Relaxed surfaces of GeMgGaCu3O6 (C2)

Miller indices refer to the conventional cell with roughly a = 5.2 Å, b = 8.9 Å, c = 6.0 Å, beta = 106.8°. A slab's termination, or an adsorbate's site, needn't be the most stable one. Unless it was free, the lattice is the bulk crystal's, which may come from another functional.

A (100) slab (15 Cu, 5 Ga, 5 Ge, 5 Mg and 30 O atoms), relaxed in r2SCAN:
60
Lattice="5.959 0 0 0 8.9003 0 0 0 25.3728" pbc="T T F"
O 0.492 8.8 7.19
O 0.475 3.123 7.26
O 0.535 5.862 7.389
Mg 5.399 1.473 7.749
Cu 2.247 3.177 7.807
Cu 2.329 5.861 7.796
Cu 2.209 8.766 7.845
Ge 5.433 4.456 7.916
Ga 5.461 7.412 7.862
O 4.159 5.881 8.073
O 4.066 3.111 8.218
O 4.009 8.824 8.341
O 5.703 4.412 9.727
O 5.64 1.438 9.792
O 5.67 7.501 9.781
Ge 4.455 0.005 10.203
Cu 1.479 1.42 10.226
Ga 4.447 2.948 10.218
Mg 4.434 5.944 10.235
Cu 1.494 4.391 10.305
Cu 1.484 7.542 10.288
O 3.278 1.431 10.65
O 3.245 4.391 10.837
O 3.259 7.529 10.755
O 4.951 8.858 12.064
O 4.924 3.067 12.163
O 4.897 5.881 12.259
Mg 3.72 1.48 12.686
Cu 0.741 3.074 12.686
Ge 3.72 4.446 12.686
Cu 0.741 5.873 12.686
Ga 3.72 7.429 12.686
Cu 0.741 8.86 12.686
O 2.543 5.881 13.114
O 2.517 3.067 13.21
O 2.489 8.858 13.308
O 4.195 4.391 14.536
O 4.181 7.529 14.618
O 4.163 1.431 14.723
Cu 0.002 1.42 15.147
Cu 5.947 4.391 15.067
Mg 3.006 5.944 15.138
Cu 5.957 7.542 15.084
Ge 2.986 0.005 15.17
Ga 2.994 2.948 15.155
O 1.801 1.438 15.58
O 1.738 4.412 15.646
O 1.77 7.501 15.592
O 3.431 8.824 17.032
O 3.375 3.111 17.155
O 3.281 5.881 17.3
Ge 2.007 4.456 17.456
Ga 1.979 7.412 17.511
Cu 5.232 8.766 17.527
Mg 2.042 1.473 17.624
Cu 5.194 3.177 17.566
Cu 5.112 5.861 17.577
O 0.947 5.862 17.984
O 1.006 3.123 18.112
O 0.99 8.8 18.183

A (13-1) slab (15 Cu, 5 Ga, 5 Ge, 5 Mg and 30 O atoms), relaxed in r2SCAN with the first 18 atoms held:
60
Lattice="6.6394 0 0 -2.6935 7.9713 0 0 0 25.411" pbc="T T F"
O 3.054 1.854 10.689
O 4.323 4.355 10.779
O -0.907 7.144 10.867
O 2.207 3.926 12.083
O 0.844 1.113 12.172
O 3.569 6.558 12.261
Cu 0.626 4.727 12.604
Mg 2.631 2.002 12.705
Ga 3.946 4.658 12.706
Ge -1.378 7.316 12.705
Cu 5.95 1.966 12.759
Cu 1.941 7.284 12.753
O 3.008 0.042 13.24
O -0.955 5.512 13.15
O 4.417 2.831 13.328
O -1.802 7.584 14.544
O 3.474 4.771 14.633
O 2.253 2.245 14.723
O 0.916 4.629 7.195
O -0.506 1.724 7.268
O 2.193 7.255 7.388
Cu -0.649 5.45 7.704
Mg 1.132 2.761 7.776
Ge 6.45 0.083 7.923
Cu 4.614 2.577 7.897
Ga 2.435 5.415 7.864
Cu 0.562 7.95 7.887
O 4.308 6.216 8.066
O 1.608 0.722 8.257
O 3.072 3.51 8.367
O 6.21 0.237 9.734
O 0.937 2.897 9.819
O 2.185 5.449 9.778
Ga 1.332 1.007 10.244
Cu 4.636 1.054 10.238
Ge 2.635 3.656 10.229
Mg 3.992 6.284 10.236
Cu -0.69 3.623 10.304
Cu 0.637 6.292 10.337
Cu 5.948 0.408 15.066
Cu 0.63 2.99 15.145
Cu 1.926 5.614 15.142
Ga 2.613 0.367 15.175
Ge 3.948 2.999 15.176
Mg -1.428 5.677 15.175
O 4.36 1.19 15.595
O -0.988 3.733 15.62
O 0.384 6.476 15.689
O 3.591 3.255 17.037
O 2.184 0.417 17.168
O -1.688 5.865 17.339
Ga -1.148 3.893 17.54
Cu 2.012 4.095 17.468
Ge 0.098 6.579 17.496
Cu 0.599 1.308 17.617
Mg 4.115 1.269 17.638
Cu 3.248 6.596 17.662
O 0.433 4.85 18.033
O 1.601 7.317 18.144
O 5.752 2.204 18.212
